Relaxed surfaces of Nb2CH (R-3m)

Miller indices refer to the conventional cell with roughly a = 3.1 Å, c = 15.1 Å. A slab's termination, or an adsorbate's site, needn't be the most stable one. Unless it was free, the lattice is the bulk crystal's, which may come from another functional.

A (0001) slab (6 C, 6 H and 12 Nb atoms), relaxed in r2SCAN:
24
Lattice="3.1203 0 0 0 5.4045 0 0 0 30.0882" pbc="T T F"
H 0 0.008 7.744
Nb 0 1.809 8.748
Nb 1.56 4.497 8.74
C 1.56 0.899 9.917
C 0 3.603 9.958
Nb 1.56 2.704 11.169
Nb 0 5.399 11.179
H 0 1.801 12.522
H 1.56 4.503 12.497
Nb 1.56 0.899 13.805
Nb 0 3.604 13.807
C 0 0 15.044
C 1.56 2.702 15.044
Nb 0 1.801 16.281
Nb 1.56 4.505 16.284
H 1.56 0.902 17.591
H 0 3.603 17.566
Nb 0 0.005 18.91
Nb 1.56 2.7 18.92
C 0 1.802 20.13
C 1.56 4.505 20.171
Nb 1.56 0.907 21.348
Nb 0 3.595 21.341
H 0 5.396 22.344

A (0001) slab (3 C, 3 H and 6 Nb atoms), relaxed in r2SCAN with the first 4 atoms held:
12
Lattice="3.1203 0 0 -1.5601 2.7023 0 0 0 28.7746" pbc="T T F"
Nb 0 1.802 12.493
C 1.56 0.901 13.73
Nb 0 0 14.968
H 0 1.802 16.282
Nb 0 0 7.444
C 0 1.802 8.607
Nb 1.56 0.901 9.86
H 0 0 11.192
Nb 1.56 0.901 17.616
C 0 0 18.833
Nb 0 1.802 20.055
H 1.56 0.901 21.059

A (10-14) slab (7 C, 7 H and 14 Nb atoms), relaxed in r2SCAN:
28
Lattice="3.1203 0 0 0 6.2466 0 0 0 28.0684" pbc="T T F"
C 1.56 4.714 7.286
H 1.56 1.577 7.381
Nb 0 3.228 7.5
Nb 0 6.189 7.503
C 0 0.018 9.617
H 0 3.105 9.591
Nb 1.56 4.712 9.618
Nb 1.56 1.568 9.659
Nb 0 0.012 11.788
C 1.56 1.562 11.835
Nb 0 3.089 11.847
H 1.56 4.687 11.775
Nb 1.56 1.588 13.994
C 0 3.117 14.034
H 0 6.241 14.034
Nb 1.56 4.646 14.074
Nb 0 3.146 16.221
C 1.56 4.673 16.234
H 1.56 1.548 16.293
Nb 0 6.223 16.28
Nb 1.56 4.667 18.41
Nb 1.56 1.523 18.45
H 0 3.13 18.477
C 0 6.216 18.451
Nb 0 0.045 20.566
Nb 0 3.006 20.569
H 1.56 4.658 20.688
C 1.56 1.521 20.782

A (10-17) slab (7 C, 7 H and 14 Nb atoms), relaxed in r2SCAN with the first 10 atoms held:
28
Lattice="3.1203 0 0 -1.5601 8.1114 0 0 0 26.2251" pbc="T T F"
Nb 1.56 7.49 11.244
C 0 6.011 11.64
Nb 1.56 4.532 12.035
H 0 3.005 12.49
Nb 1.56 1.479 12.944
C 0 0 13.34
Nb 0 6.633 13.735
H 1.56 5.106 14.19
Nb 0 3.579 14.644
C 1.56 2.101 15.04
H -0.001 4.433 7.6
Nb 1.559 3.138 8.013
C -0.001 1.672 8.173
Nb 1.559 0.346 8.792
H 1.56 6.91 9.044
Nb 0 5.461 9.527
C 1.56 3.968 9.94
Nb 0 2.45 10.379
H 1.56 0.884 10.805
Nb 0 0.606 15.411
H 0 7.244 15.876
Nb 1.56 5.669 16.293
C 0 4.163 16.741
Nb 1.56 2.687 17.136
H -0.001 1.22 17.617
Nb -0.001 7.807 17.884
C 1.559 6.452 18.505
Nb -0.001 5.008 18.669

A (1 0 -1 10) slab (8 C, 8 H and 16 Nb atoms), relaxed in r2SCAN with the first 13 atoms held:
32
Lattice="3.1203 0 0 0 10.3524 0 0 0 26.0685" pbc="T T F"
Nb 0 7.555 11.32
Nb 1.56 2.341 11.386
C 0 0.948 12.019
H 1.56 6.124 12.019
Nb 0 4.693 12.718
Nb 1.56 9.906 12.652
C 1.56 3.299 13.351
H 0 8.475 13.351
Nb 0 1.905 13.984
Nb 1.56 7.044 14.05
H 1.56 0.474 14.683
C 0 5.65 14.683
Nb 1.56 4.256 15.316
Nb 0 5.459 7.584
C 1.56 4.058 7.977
Nb 0 2.813 8.795
Nb 1.56 7.922 8.765
H 1.56 1.351 9.292
C 0 6.596 9.373
Nb 0 0.018 10.037
Nb 1.56 5.174 10.037
C 1.56 8.962 10.644
H 0 3.72 10.681
Nb 0 9.42 15.334
H 0 2.854 15.99
C 1.56 8.026 15.976
Nb 1.56 1.381 16.558
Nb 0 6.638 16.601
H 1.56 5.397 17.07
C 0 0.177 17.388
Nb 1.56 9.107 17.787
H 0 7.862 18.366
